Relaxed structures: amorphous SiO2/HfO2 with an oxide layer of 75% Ca and 25% Ge

Each slab has the added oxide between SiO2 below and HfO2 above. Learned potentials melted, quenched and relaxed it. DFT then relaxed only its middle, for up to 12 steps.

A slab (Ca6Ge2Hf24O106Si24), relaxed in r2SCAN:
162
Lattice="10.5 0 0 0 10.5 0 0 0 29" pbc="T T F"
O 2.996 5.014 5.221
O 5.366 3.873 5.621
O 5.246 6.572 5.561
Si 4.455 5.193 5.923
O 0.257 4.085 6.185
O 7.318 8.254 6.156
Si 1.819 4.564 6.288
O 7.016 1.911 6.36
O 10.146 8.079 6.51
Si 5.887 7.631 6.646
O 3.101 0.407 6.742
O 2.465 3.141 6.809
Si 5.922 2.995 6.881
O 4.772 8.794 6.899
O 1.563 6.036 6.952
Si 8.675 8.676 6.994
O 8.685 10.321 7.042
O 2.119 8.527 7.328
Si 8.118 1.306 7.394
Si 0.922 7.451 7.391
Si 3.167 1.871 7.49
O 9.255 2.443 7.505
Si 3.418 9.474 7.475
O 4.739 2.2 7.638
Si 10.026 3.853 7.638
O 4.248 5.209 7.581
O 6.521 4.073 7.972
O 9.201 5.213 8.039
O 6.17 6.789 8.019
O 8.483 7.932 8.419
Si 5.619 5.339 8.492
O 7.323 1.287 8.809
O 0.644 3.569 8.792
O 2.486 1.594 8.945
Si 9.276 6.598 8.938
O 0.328 7.123 8.884
O 3.622 9.763 9.077
Si 2.978 0.442 10.016
O 5.581 5.471 10.06
Si 7.733 1.704 10.315
Si 0.109 3.059 10.273
O 8.906 2.857 10.363
O 8.818 6.383 10.506
O 4.224 1.092 10.857
O 0.743 1.774 10.851
O 6.499 2.335 11.127
O 2.229 10.04 11.108
O 8.234 0.408 11.17
O 0.243 4.41 11.179
O 4.242 3.738 11.333
O 6.124 9.16 11.547
Si 4.932 2.309 11.616
Si 5.2 5.066 11.574
Ca 0.146 10.379 11.661
O 8.881 8.659 11.911
Si 9.151 7.046 11.992
Si 7.522 9.649 12.015
O 4.448 6.385 12.203
O 0.262 6.736 12.267
Ca 4.014 9.209 12.285
Si 0.751 5.189 12.482
Ca 8.319 4.086 12.569
O 6.346 4.662 12.554
O 2.277 5.099 12.871
O 4.893 1.991 13.186
O 8.449 6.425 13.275
O 10.357 0.672 13.627
O 0.007 4.307 13.649
Ge 3.397 6.206 13.593
O 7.436 10.068 13.599
O 2.985 7.819 13.921
O 3.499 0.083 14.373
Si 4.381 1.384 14.586
Si 7.068 0.02 15.101
O 8.646 3.972 15.13
O 3.813 5.37 15.086
O 5.922 3.763 15.333
Si 10.296 4.201 15.266
Hf 10.24 0.819 15.443
O 5.783 0.988 15.354
Ca 8.751 7.553 15.416
O 3.71 2.61 15.495
O 8.293 0.89 15.654
Ca 2.667 9.002 15.7
Si 4.385 4.061 15.813
O 0.387 2.78 15.859
O 0.212 5.615 15.913
Ge 7.292 4.578 15.994
O 6.804 9.17 15.976
O 0.385 9.473 15.995
O 7.06 6.274 16.254
O 4.522 4.386 17.439
O 4.393 0.317 17.628
O 1.788 0.645 17.711
O 1.913 4.149 17.746
O 7.138 4.159 17.7
O 4.542 7.566 17.675
O 9.748 7.564 17.705
O 1.817 7.726 17.668
O 9.855 0.786 17.802
Ca 5.952 2.111 17.841
Hf 5.729 9.326 17.784
O 9.878 4.135 17.886
Hf 0.714 5.867 17.971
Hf 0.739 2.475 18.105
Hf 0.565 9.418 18.059
Hf 6.001 6.064 18.193
O 7.064 0.106 18.428
O 6.942 7.876 18.538
Hf 3.263 0.627 19.269
Hf 3.324 4.107 19.265
Hf 8.534 4.065 19.346
Hf 3.225 7.679 19.284
Hf 8.609 0.796 19.377
Hf 8.674 7.469 19.383
O 2.146 2.404 19.547
O 7.472 2.413 19.508
O 2.199 5.913 19.466
O 2.057 9.393 19.541
O 7.459 5.777 19.592
O 4.609 2.393 19.667
O 4.716 5.816 19.744
O 4.665 9.329 19.748
O 9.684 9.36 19.7
O 10.008 2.417 19.806
O 10.019 5.905 19.752
O 3.534 0.636 21.445
O 8.785 0.636 21.434
O 3.535 4.114 21.444
O 8.786 4.113 21.436
O 3.548 7.624 21.44
O 8.799 7.624 21.431
O 0.815 0.626 21.641
O 6.063 0.626 21.64
O 0.815 4.12 21.641
O 6.064 4.12 21.64
O 0.826 7.623 21.631
O 6.074 7.624 21.628
Hf 4.947 2.373 21.931
Hf 10.199 2.372 21.924
Hf 4.959 5.872 21.922
Hf 10.211 5.871 21.918
Hf 4.958 9.374 21.924
Hf 10.211 9.373 21.916
Hf 2.289 0.624 23.032
Hf 7.542 0.625 23.023
Hf 2.29 4.119 23.031
Hf 7.542 4.119 23.024
Hf 2.297 7.622 23.025
Hf 7.548 7.622 23.016
O 3.585 2.375 23.413
O 8.835 2.374 23.404
O 1.152 5.876 23.448
O 3.593 5.872 23.395
O 6.403 5.877 23.444
O 8.843 5.871 23.386
O 1.151 9.37 23.447
O 3.593 9.375 23.396
O 6.404 9.371 23.446
O 8.844 9.376 23.385
O 1.141 2.372 23.454
O 6.394 2.374 23.453

A slab (Ca6Ge2Hf24O106Si24), relaxed in r2SCAN:
162
Lattice="10.5 0 0 0 10.5 0 0 0 29" pbc="T T F"
O 10.183 8.895 5.282
O 0.717 1.18 5.505
O 10.373 3.712 5.631
O 9.416 6.224 5.553
O 7.665 4.291 5.902
O 4.187 0.811 6
O 5.076 3.48 6.045
Si 9.2 7.764 6.048
Si 0.645 10.102 5.977
O 7.568 8.087 6.102
O 2.205 9.547 6.133
O 2.51 2.918 6.182
Si 9.216 4.729 6.207
Si 0.905 2.618 6.308
O 4.89 8.663 6.455
Si 3.995 2.358 6.574
O 5.842 6.102 6.612
Si 6.223 4.49 6.65
Si 3.746 9.859 6.673
Si 6.169 7.696 6.911
O 10.27 10.38 7.31
O 9.73 7.758 7.583
O 9.373 4.705 7.837
O 0.59 2.769 7.928
O 4.166 2.169 8.194
O 6.368 3.982 8.178
Si 9.988 9.17 8.324
O 3.679 10.112 8.293
O 6.127 0.39 8.475
O 6.428 7.874 8.534
Si 10.389 3.931 8.85
O 0.977 9.071 8.944
Si 4.596 0.791 8.956
O 8.571 9.499 9.001
O 8.273 1.485 9.302
Si 7.442 0.118 9.351
O 0.735 5.091 9.633
O 7.743 5.669 9.609
Si 6.511 4.556 9.667
Si 6.826 6.977 9.821
O 3.628 4.157 10.048
O 5.447 5.97 9.97
O 3.005 7.389 10.095
O 9.729 3.265 10.175
Si 1.647 8.346 10.279
O 4.457 1.36 10.466
Si 9.19 1.831 10.57
O 2.039 1.954 10.552
O 10.327 0.69 10.76
Si 3.478 2.689 10.831
O 6.473 3.507 10.797
Ge 3.606 5.81 10.775
O 0.519 7.356 10.945
O 6.867 10.386 10.851
O 7.468 7.731 11.1
Si 0.612 5.712 11.164
O 1.969 9.695 11.176
Si 1.346 0.707 11.338
O 2.11 5.475 11.823
O 8.319 1.746 11.969
O 10.017 5.097 12.171
Si 7.355 0.452 12.294
O 4.516 6.037 12.333
O 3.711 3.021 12.376
Si 7.876 8.085 12.64
Ca 5.884 3.055 12.819
O 1.379 1.072 12.909
O 8.135 9.656 12.906
O 6.945 5.269 13.114
O 6.192 0.862 13.307
Si 5.734 6.272 13.385
O 9.091 7.366 13.408
O 6.411 7.778 13.392
Hf 8.796 4.392 13.687
Ca 3.157 4.602 13.769
O 9.931 2.792 14.077
Ge 0.896 1.977 14.319
O 7.402 3.208 14.611
Ca 5.849 9.588 14.724
O 4.888 6.14 14.77
Si 9.722 7.159 14.954
O 1.873 3.308 15.085
O 4.579 2.948 15.155
O 9.369 5.549 15.16
O 0.797 7.194 15.301
O 1.472 0.831 15.526
O 7.483 0.312 15.793
Hf 6.375 2.01 15.767
O 9.004 8.257 15.899
O 4.771 0.551 16.021
Hf 3.171 1.849 16.158
O 3.545 8.579 16.35
Ca 0.984 5.136 16.536
Hf 4.686 6.946 16.613
Ca 1.276 9.202 16.654
O 6.136 8.401 16.778
Hf 8.13 9.512 17.236
O 3.171 5.733 17.54
O 6.012 2.711 17.608
O 5.873 5.616 17.589
O 9.76 0.083 17.743
O 2.921 0.402 17.776
O 3 2.975 17.838
Hf 4.632 9.743 17.793
O 9.765 5.328 17.946
O 6.493 0.011 18.199
Hf 4.645 4.205 18.314
O 1.17 7.783 18.587
O 4.373 7.97 18.792
O 8.518 8.051 18.785
O 8.174 2.87 19.029
O 0.064 3.162 19.009
Si 9.233 4.133 18.978
Ca 6.527 6.983 19.288
Hf 9.896 1.272 19.358
Hf 6.487 1.626 19.408
Hf 2.806 6.737 19.388
Hf 10.018 6.878 19.354
Hf 3.027 1.564 19.46
O 4.566 0.264 19.8
O 4.743 2.799 19.789
O 1.228 0.605 19.918
O 8.484 5.303 19.925
O 4.457 5.477 19.893
O 8.165 0.466 20.008
O 1.196 5.627 19.965
O 2.931 1.529 21.559
O 6.431 1.527 21.559
O 9.937 1.531 21.56
O 2.93 6.779 21.557
O 6.434 6.775 21.555
O 9.941 6.781 21.558
O 6.43 4.249 21.752
O 2.928 4.251 21.755
O 9.931 4.252 21.752
O 2.932 9.502 21.758
O 6.431 9.499 21.753
O 9.933 9.502 21.757
Hf 1.182 0.117 22.045
Hf 4.681 0.115 22.044
Hf 8.181 0.113 22.044
Hf 1.18 5.368 22.041
Hf 4.678 5.364 22.037
Hf 8.18 5.364 22.04
Hf 2.927 2.779 23.144
Hf 6.428 2.777 23.144
Hf 9.931 2.781 23.144
Hf 2.932 8.027 23.144
Hf 6.431 8.025 23.142
Hf 9.934 8.03 23.146
O 1.181 1.487 23.517
O 4.679 1.482 23.517
O 8.177 1.482 23.515
O 1.181 6.735 23.518
O 4.682 6.73 23.511
O 8.182 6.732 23.511
O 1.177 3.929 23.57
O 4.679 3.923 23.565
O 8.179 3.925 23.566
O 1.183 9.177 23.574
O 4.683 9.172 23.569
O 8.179 9.174 23.57

A slab (Ca6Ge2Hf24O106Si24), relaxed in r2SCAN:
162
Lattice="10.5 0 0 0 10.5 0 0 0 29" pbc="T T F"
O 1.71 0.561 5.345
O 2.025 3.406 5.472
O 2.77 6.049 5.735
O 9.518 6.581 5.724
O 8.828 3.955 5.783
O 4.935 7.755 5.848
O 10.242 9.147 5.818
O 2.35 8.626 5.853
Si 1.447 2 6.066
O 10.325 1.927 6.188
Si 1.227 9.735 6.188
O 7.623 1.511 6.293
Si 3.375 7.465 6.303
Si 2.111 4.739 6.448
O 7.717 8.217 6.399
Si 9.323 7.994 6.507
Si 8.882 2.516 6.56
Si 9.522 5.212 6.567
Si 6.15 8.318 6.819
O 0.576 4.932 6.947
O 5.924 9.937 6.911
Si 6.875 0.625 7.459
O 2.175 1.933 7.523
O 3.033 4.495 7.744
O 1.116 10.161 7.778
O 8.635 5.38 7.935
O 3.365 7.484 7.928
O 9.944 7.774 8.013
O 8.842 2.826 8.158
O 5.944 7.46 8.199
O 8.086 10.448 8.305
O 5.98 1.523 8.452
Si 1.67 0.915 8.675
Si 8.258 4.146 8.91
Si 4.543 7.228 9.018
O 6.67 3.954 9.133
O 0.1 1.232 9.24
Si 3.355 4.591 9.31
Si 9.27 0.321 9.455
Si 5.698 2.729 9.458
O 4.455 5.739 9.585
Si 9.93 7.813 9.632
O 4.152 3.191 9.661
O 2.576 0.647 9.95
O 0.916 7.323 10.09
O 9.752 9.378 10.059
O 2.067 4.831 10.233
O 4.493 8.314 10.228
O 9 4.281 10.302
O 8.877 6.897 10.453
O 8.432 1.107 10.62
O 5.952 2.049 10.919
O 6.474 9.917 11.048
Si 1.478 6.112 11.135
Si 7.041 0.885 11.365
Si 9.077 5.52 11.381
Si 5.216 8.977 11.54
Ca 2.103 9.012 11.562
Ca 3.666 1.671 11.656
O 0.141 5.539 11.866
O 2.542 6.887 11.971
O 4.161 9.943 12.277
O 7.989 5.264 12.483
O 5.829 7.778 12.482
O 7.109 1.329 12.915
O 4.228 3.419 13.043
Ca 6.674 3.857 13.408
O 1.457 9.579 13.599
Si 6.37 7.998 13.994
O 7.115 9.412 13.975
Si 7.025 0.489 14.331
O 2.533 5.211 14.347
Si 3.663 4.03 14.405
O 10.327 6.455 14.838
O 7.312 6.908 14.773
O 5.629 0.827 15.041
O 8.403 0.871 15.039
O 5.08 7.94 15.029
Si 0.914 9.399 15.069
O 5.022 4.62 15.203
O 0.385 3.68 15.347
Ge 1.08 5.39 15.304
O 3.058 2.865 15.372
Ca 3.807 9.864 15.351
O 7.665 3.515 15.49
O 9.87 8.982 15.473
O 1.083 0.411 15.799
O 1.882 8.372 15.908
Ge 9.238 3.564 16.144
Hf 8.897 7.132 16.139
Hf 5.478 6.318 16.196
Hf 1.666 2.17 16.572
Hf 9.014 0.003 16.703
Ca 5.803 2.36 16.708
O 9.366 5.155 16.983
O 1.55 5.701 16.98
O 9.796 2.121 17.073
O 8.12 8.686 17.221
O 7.072 6.366 17.356
O 7.292 0.771 17.517
O 3.231 1.393 17.546
O 4.049 6.444 17.496
O 3.675 9.237 17.533
Hf 2.378 7.644 17.727
O 10.489 7.437 18.066
O 10.339 0.026 18.321
O 1.175 3.418 18.278
O 5.93 3.671 18.531
Hf 0.158 5.292 18.658
Hf 3.404 0.031 19.027
Hf 7.126 7.56 19.078
O 5.824 8.976 19.078
Hf 10.412 1.994 19.221
Ca 3.817 4.776 19.181
Hf 6.984 0.083 19.313
O 9.237 3.771 19.277
O 1.956 8.945 19.316
Hf 10.431 8.858 19.468
Hf 7.305 4.375 19.644
O 1.8 6.069 19.61
O 8.662 6.158 19.738
O 8.445 9.063 19.728
O 5.19 0.929 19.75
O 1.74 1.121 19.793
O 5.786 6.039 19.781
O 8.652 1.238 19.873
O 0.047 2.521 21.389
O 3.553 2.518 21.395
O 7.053 2.525 21.401
O 0.052 7.767 21.386
O 3.562 7.766 21.39
O 7.068 7.773 21.394
O 0.057 5.239 21.587
O 3.558 5.239 21.591
O 7.057 5.245 21.597
O 0.055 10.494 21.579
O 3.56 10.491 21.582
O 7.058 10.494 21.59
Hf 1.806 1.106 21.868
Hf 5.308 1.109 21.881
Hf 8.806 1.113 21.875
Hf 1.807 6.352 21.872
Hf 5.308 6.357 21.88
Hf 8.81 6.36 21.876
Hf 0.053 3.769 22.979
Hf 3.554 3.768 22.983
Hf 7.055 3.775 22.987
Hf 0.058 9.021 22.969
Hf 3.559 9.02 22.973
Hf 7.063 9.022 22.979
O 1.798 2.472 23.344
O 1.808 7.724 23.339
O 5.313 7.725 23.349
O 5.301 2.475 23.357
O 8.806 2.479 23.352
O 1.805 4.915 23.407
O 5.302 4.918 23.411
O 8.807 4.923 23.408
O 8.818 7.729 23.351
O 1.809 10.166 23.394
O 5.308 10.166 23.403
O 8.811 10.172 23.401

A slab (Ca6Ge2Hf24O106Si24), relaxed in r2SCAN:
162
Lattice="10.5 0 0 0 10.5 0 0 0 29" pbc="T T F"
O 8.546 9.016 5.223
O 9.991 1.163 5.42
O 8.214 6.169 5.453
O 1.482 3.083 5.848
O 9.409 3.753 5.866
O 6.736 4.058 6.049
Si 7.879 7.685 5.987
Si 9.007 10.452 5.975
O 2.165 5.665 6.132
O 6.249 7.796 6.142
O 7.59 0.715 6.191
Si 10.462 2.546 6.209
Si 8.198 4.75 6.296
O 3.49 7.952 6.435
O 4.088 3.887 6.469
Si 2.477 4.132 6.616
O 5.176 10.099 6.658
Si 4.969 8.501 6.88
Si 2.273 7.023 7.03
Si 5.566 3.624 7.097
O 0.841 7.789 7.079
Si 6.334 0.602 7.21
O 9.816 9.944 7.3
O 5.664 2.043 7.41
O 8.616 7.689 7.424
O 10.492 2.224 7.792
Si 10.016 8.405 7.801
O 8.33 4.993 7.912
O 2.137 4.033 8.201
O 5.89 4.426 8.496
O 4.992 8.235 8.469
O 6.987 0.029 8.575
O 2.608 6.528 8.555
Si 7.31 4.896 9.177
Si 1.855 5.239 9.244
Si 0.09 1.634 9.286
O 10.417 8.275 9.314
O 1.323 0.619 9.509
O 0.25 5.291 9.553
O 9.197 0.919 9.665
Si 7.837 0.145 9.949
Si 4.3 8.489 9.937
O 7.11 6.191 10.041
O 2.751 8.989 9.987
O 8.319 3.888 10.076
O 0.224 2.844 10.363
Si 9.868 4.221 10.443
O 8.308 9.174 10.559
O 5.162 9.687 10.622
O 2.585 5.103 10.671
Si 1.83 10.145 10.724
Si 9.829 8.58 10.751
O 4.473 7.102 10.858
O 7.071 0.8 11.207
O 0.434 9.53 11.43
Si 3.795 5.746 11.522
O 9.627 7.225 11.531
Ca 7.015 7.449 11.747
Si 5.617 0.235 11.831
O 4.822 4.542 11.842
O 4.851 1.679 11.94
O 2.521 0.318 11.966
O 9.922 4.657 12.029
Si 5.005 3.091 12.741
Si 9.621 6.135 12.755
O 3.153 6.238 12.94
O 5.812 9.769 13.085
Ca 8.526 2.413 13.37
O 6.444 3.285 13.397
O 8.188 6.33 13.36
O 0.556 6.39 13.522
O 0.396 1.661 13.651
O 2.219 8.609 13.761
Hf 1.699 0.171 13.886
O 3.841 3.293 13.887
Ca 1.303 3.771 13.859
Si 2.02 7.041 13.857
O 3.434 0.621 14.687
O 9.638 4.026 14.823
Ca 5.287 5.012 14.759
Ca 4.69 9.303 14.963
O 8.308 0.965 15.108
O 2.343 6.44 15.309
O 1.818 2.928 15.789
O 7.134 5.419 15.821
O 0.99 10.317 15.793
Hf 3.604 2.285 15.889
O 5.915 1.76 16.046
Ca 10.29 1.888 16.058
Ge 8.715 4.698 16.115
Si 7.146 0.719 16.152
O 4.916 6.804 16.229
O 6.412 9.76 16.4
O 4.717 3.853 16.615
Ge 3.227 6.695 16.805
O 8.403 3.279 17.154
O 9.05 5.837 17.432
O 3.146 1.044 17.527
O 2.999 8.35 17.473
Hf 6.301 3.17 17.637
Hf 6.822 6.587 17.554
O 2.54 5.379 17.678
Hf 1.499 10.105 17.679
O 7.664 0.921 17.775
O 8.056 8.19 17.961
O 0.137 0.996 18.218
O 0.365 8.735 18.425
O 6.702 4.92 18.524
Hf 6.71 9.617 18.486
O 5.557 7.789 18.637
O 5.422 2.273 19.065
O 0.043 3.636 19.092
Hf 8.906 4.777 19.302
Hf 3.773 1.38 19.438
Hf 9.102 1.396 19.361
Hf 1.662 4.861 19.367
Hf 9.492 7.894 19.465
Hf 3.799 8.359 19.468
O 5.055 10.116 19.455
O 0.042 6.178 19.619
O 2.558 10.04 19.768
O 8.022 2.982 19.886
O 2.638 3.063 19.889
O 7.975 6.553 19.936
O 2.745 6.666 19.947
O 8.212 10.061 19.871
O 3.956 1.297 21.543
O 3.955 4.801 21.545
O 3.957 8.3 21.543
O 9.208 1.299 21.552
O 9.205 4.802 21.552
O 9.207 8.298 21.55
O 1.428 1.304 21.743
O 6.68 1.306 21.742
O 1.427 4.804 21.74
O 6.679 4.806 21.743
O 1.429 8.303 21.742
O 6.681 8.306 21.745
Hf 2.542 3.055 22.027
Hf 7.794 3.055 22.035
Hf 2.543 6.554 22.028
Hf 7.795 6.555 22.037
Hf 2.544 10.054 22.028
Hf 7.796 10.055 22.036
Hf 5.207 1.303 23.128
Hf 10.46 1.304 23.135
Hf 5.207 4.804 23.129
Hf 10.46 4.803 23.134
Hf 5.207 8.304 23.13
Hf 10.46 8.303 23.134
O 3.913 3.052 23.498
O 9.164 3.055 23.508
O 3.914 6.555 23.5
O 9.165 6.555 23.51
O 3.914 10.052 23.501
O 9.166 10.051 23.509
O 1.106 3.055 23.556
O 6.354 3.054 23.556
O 1.107 6.553 23.555
O 6.354 6.554 23.557
O 1.106 10.055 23.555
O 6.354 10.056 23.556

A slab (Ca6Ge2Hf24O106Si24), relaxed in r2SCAN:
162
Lattice="10.5 0 0 0 10.5 0 0 0 29" pbc="T T F"
O 1.194 2.421 5.322
O 9.444 0.815 5.682
O 3.773 2.955 5.747
O 1.853 4.984 5.705
O 1.628 7.661 5.8
Si 2.246 3.444 6.04
O 3.962 6.274 6.026
O 5.391 8.342 5.956
O 7.312 9.922 5.981
O 5.031 0.62 6.096
Si 0.433 1.247 6.144
O 1.341 10.381 6.101
O 9.752 8.802 6.271
Si 2.404 6.354 6.395
O 6.418 5.698 6.527
Si 0.856 8.887 6.538
Si 8.786 10.09 6.534
Si 5.823 9.786 6.57
Si 4.861 2.137 6.654
O 6.269 3.005 6.666
Si 5.295 6.881 6.67
Si 6.443 4.4 7.519
O 0.125 1.775 7.647
O 2.088 3.343 7.639
O 2.34 6.485 8.024
O 1.108 8.76 8.136
O 8.699 10.322 8.149
O 4.353 1.982 8.206
O 5.719 9.681 8.198
O 5.27 7.155 8.272
O 5.158 4.375 8.515
Si 0.986 2.712 8.627
O 7.704 4.504 8.55
Si 1.553 7.498 9.038
Si 5.941 8.342 9.127
O 0.121 3.906 9.275
Si 4.681 3.074 9.427
O 7.509 8.278 9.452
Si 8.177 9.772 9.542
O 0.408 6.608 9.707
O 1.437 1.722 9.787
O 7.099 0.372 10.005
Si 7.949 4.501 10.17
O 2.588 7.87 10.244
Si 0.237 5.116 10.325
O 8.221 2.914 10.421
O 3.517 3.632 10.41
O 5.045 8.69 10.441
O 5.728 2.389 10.496
O 9.258 9.648 10.714
Si 7.196 1.755 10.823
O 2.762 10.364 10.829
O 9.237 5.203 10.866
O 6.764 5.175 11.008
Si 3.532 8.969 11.062
Si 1.679 0.995 11.194
O 1.434 4.699 11.325
Si 2.623 3.621 11.809
O 0.301 0.643 11.987
Si 9.299 0.047 12.064
O 8.082 1.167 12.132
O 2.357 2.074 12.156
Ca 3.437 6.38 12.275
O 3.66 8.625 12.592
Si 6.697 5.318 12.702
O 5.477 6.345 12.897
O 3.141 4.29 13.149
O 6.572 3.809 13.227
O 7.96 6.097 13.42
Ca 6.61 8.21 13.361
O 9.045 9.615 13.352
O 1.775 6.388 13.695
Ca 8.64 3.104 13.896
O 0.444 3.437 13.896
O 1.013 9.101 14.127
Ge 1.446 4.747 14.44
Si 10.04 9.548 14.697
Ca 3.362 9.432 14.842
O 5.614 9.564 14.78
Ge 0.947 7.394 14.96
O 7.448 1.711 15.113
O 0.047 5.813 15.21
Ca 5.907 3.331 15.419
O 9.849 0.382 15.54
O 9.746 8.127 15.45
Hf 8.502 6.253 15.555
O 7.06 7.664 15.564
Ca 0.984 2.072 15.702
O 7.916 4.377 15.652
O 2.292 4.185 15.89
O 2.306 7.689 16
O 2.54 0.538 16.087
Si 6.192 8.923 16.154
Hf 8.164 1.091 16.795
O 4.966 8.558 17.136
O 7.109 9.877 17.116
O 9.424 2.722 17.232
O 6.167 5.257 17.383
O 8.833 5.963 17.515
O 6.721 2.416 17.575
O 0.962 9.359 17.746
Hf 7.897 4.182 17.827
O 1.015 5.975 17.796
O 1.548 2.367 17.86
Hf 2.416 0.412 18.043
Hf 2.344 4.38 18.011
Hf 2.244 7.687 18.052
O 4.319 0.892 18.386
O 3.491 6.149 18.413
O 9.226 0.656 18.743
O 4.104 3.737 18.745
O 3.314 9.166 18.96
Hf 5.321 9.418 19.043
Hf 10.396 2.41 19.138
Hf 5.318 5.73 19.062
Hf 5.47 2.297 19.203
Hf 10.081 6.094 19.228
O 9.081 7.821 19.297
Hf 10.158 9.436 19.286
O 9.22 4.15 19.378
O 6.053 7.587 19.589
O 6.42 0.536 19.739
O 1.134 0.652 19.718
O 1.241 4.111 19.677
O 6.558 4.114 19.669
O 1.097 7.62 19.735
O 5.208 2.367 21.332
O 10.458 2.368 21.331
O 5.206 5.87 21.331
O 10.456 5.87 21.33
O 5.206 9.367 21.33
O 10.457 9.37 21.329
O 2.486 2.361 21.527
O 7.735 2.362 21.528
O 2.485 5.86 21.526
O 7.735 5.86 21.529
O 2.485 9.361 21.526
O 7.735 9.361 21.526
Hf 1.372 0.611 21.816
Hf 6.622 0.611 21.814
Hf 1.372 4.111 21.815
Hf 6.622 4.112 21.816
Hf 1.373 7.611 21.813
Hf 6.622 7.611 21.815
Hf 3.958 2.36 22.917
Hf 9.209 2.362 22.916
Hf 3.957 5.86 22.916
Hf 9.209 5.861 22.915
Hf 3.958 9.36 22.915
Hf 9.208 9.361 22.915
O 0.004 0.616 23.288
O 2.813 0.61 23.341
O 5.254 0.613 23.287
O 8.063 0.611 23.339
O 0.004 4.116 23.285
O 2.812 4.11 23.341
O 5.253 4.115 23.288
O 8.063 4.111 23.343
O 0.004 7.616 23.286
O 2.813 7.61 23.339
O 5.253 7.616 23.288
O 8.064 7.611 23.34

A slab (Ca6Ge2Hf24O106Si24), relaxed in r2SCAN:
162
Lattice="10.5 0 0 0 10.5 0 0 0 29" pbc="T T F"
O 4.05 3.231 5.471
O 6.595 4.036 5.544
O 1.349 4.02 5.723
O 7.47 6.649 5.734
O 6.12 1.372 5.881
O 5.039 7.69 5.889
O 3.249 5.728 5.954
Si 5.555 2.891 6.056
O 9.084 4.483 6.142
O 6.96 9.418 6.091
Si 2.902 4.169 6.204
Si 7.578 5.099 6.308
Si 6.583 7.89 6.37
O 8.576 0.774 6.562
Si 0.034 3.964 6.708
Si 3.808 7.034 6.718
Si 7.029 0.372 6.817
O 2.605 8.134 6.828
O 0.008 2.388 7.096
O 0.534 10.145 7.06
Si 9.966 0.881 7.372
O 5.448 2.96 7.662
Si 1.488 8.949 7.713
O 2.979 3.756 7.795
O 6.995 5.216 7.843
O 0.316 5.029 7.899
O 6.71 7.757 7.995
O 4.504 6.445 8.092
O 0.514 7.755 8.269
O 6.599 0.377 8.441
Si 4.164 3.02 8.619
Si 6.077 6.374 8.562
O 2.411 9.719 8.799
O 9.461 0.794 8.902
Si 0.559 6.25 8.91
O 3.743 1.508 9.027
Si 2.733 0.481 9.732
O 1.937 6.037 9.719
O 7.74 2.379 9.899
O 9.795 6.292 9.915
Si 6.885 0.959 9.978
O 1.306 1.178 10.045
O 4.567 3.817 9.969
O 6.078 6.423 10.185
Si 10.223 0.926 10.34
Ca 8.226 8.347 10.458
O 5.606 1.544 10.835
O 7.339 10.265 10.942
O 10.018 9.872 10.96
O 2.012 3.751 11.101
O 4.405 8.15 11.081
O 3.388 10.453 11.13
Si 2.164 5.274 11.161
O 9.718 2.084 11.3
Si 5.304 3.124 11.258
Si 8.28 3.095 11.336
O 1.677 8.518 11.338
Si 4.989 6.686 11.416
O 6.686 3.866 11.508
Si 9.826 5.925 11.537
O 9.123 4.479 11.621
O 3.665 5.784 11.695
Si 3.195 8.955 11.79
O 0.898 5.824 12.095
Si 0.527 9.373 12.136
O 9.097 7.186 12.169
Ca 2.367 2.201 12.472
O 1.199 0.296 12.646
O 4.514 2.87 12.607
O 5.912 6.791 12.76
O 7.984 2.538 12.927
Ca 6.035 1.355 13.427
O 3.196 8.778 13.394
O 0.247 8.782 13.62
O 7.999 5.507 14.021
Si 6.78 6.621 14.128
Ge 8.134 3.762 14.187
Hf 1.712 10.056 14.49
O 3.467 0.588 14.59
O 7.532 7.941 14.698
O 9.761 3.37 14.774
Ca 10.05 6.963 14.86
O 8.202 0.955 15.126
Ca 3.484 7.17 15.118
O 5.78 6.136 15.325
O 0.803 1.113 15.42
Ge 9.696 1.75 15.481
O 6.987 3.516 15.468
O 5.276 9.283 15.74
Si 4.443 0.181 15.822
O 5.529 1.364 15.764
O 1.635 5.935 15.768
O 1.862 8.724 15.915
Hf 7.195 8.859 16.504
Hf 7.065 1.927 16.934
Hf 6.976 5.372 16.912
O 8.908 5.883 16.914
O 9.129 8.573 16.998
O 3.502 0.157 17.195
O 9.465 1.925 17.25
O 3.164 3.78 17.315
O 3.433 7.205 17.495
O 7.474 0.063 17.573
Ca 1.699 1.963 17.593
Hf 1.948 5.425 17.586
O 7.52 3.655 17.835
O 6.816 7.257 17.755
Hf 1.865 8.77 17.889
O 0.575 4.04 18.182
O 0.737 7.159 18.334
O 0.666 10.343 18.295
O 5.55 1.961 18.423
O 5.52 5.254 18.37
Hf 9.212 7.174 18.538
Hf 9.236 0.1 18.745
Hf 9.258 3.698 18.841
O 5.556 9.077 18.82
Hf 4.316 3.645 18.906
Hf 4.832 7.191 18.906
Hf 4.561 0.234 18.996
O 3.149 1.922 19.413
O 3.173 5.407 19.421
O 8.48 5.467 19.424
O 3.108 9.048 19.424
O 8.527 1.881 19.462
O 8.528 8.888 19.46
O 4.371 0.191 21.043
O 9.62 0.192 21.036
O 4.368 3.687 21.043
O 9.618 3.688 21.038
O 4.366 7.185 21.037
O 9.615 7.187 21.032
O 1.841 0.19 21.237
O 7.088 0.186 21.233
O 1.838 3.688 21.237
O 7.087 3.685 21.236
O 1.835 7.188 21.226
O 7.086 7.187 21.226
Hf 2.955 1.94 21.527
Hf 8.204 1.937 21.52
Hf 2.952 5.44 21.521
Hf 8.202 5.437 21.515
Hf 2.952 8.937 21.518
Hf 8.202 8.937 21.513
Hf 0.365 0.187 22.624
Hf 5.616 0.184 22.628
Hf 0.363 3.688 22.626
Hf 5.616 3.686 22.628
Hf 0.363 7.187 22.618
Hf 5.615 7.185 22.621
O 4.318 1.94 23.007
O 6.761 1.934 23.047
O 9.566 1.94 22.998
O 1.508 5.44 23.045
O 4.316 5.44 22.998
O 6.76 5.438 23.043
O 9.565 5.443 22.994
O 1.51 8.935 23.043
O 4.318 8.936 22.993
O 6.761 8.933 23.043
O 9.567 8.938 22.988
O 1.509 1.938 23.051
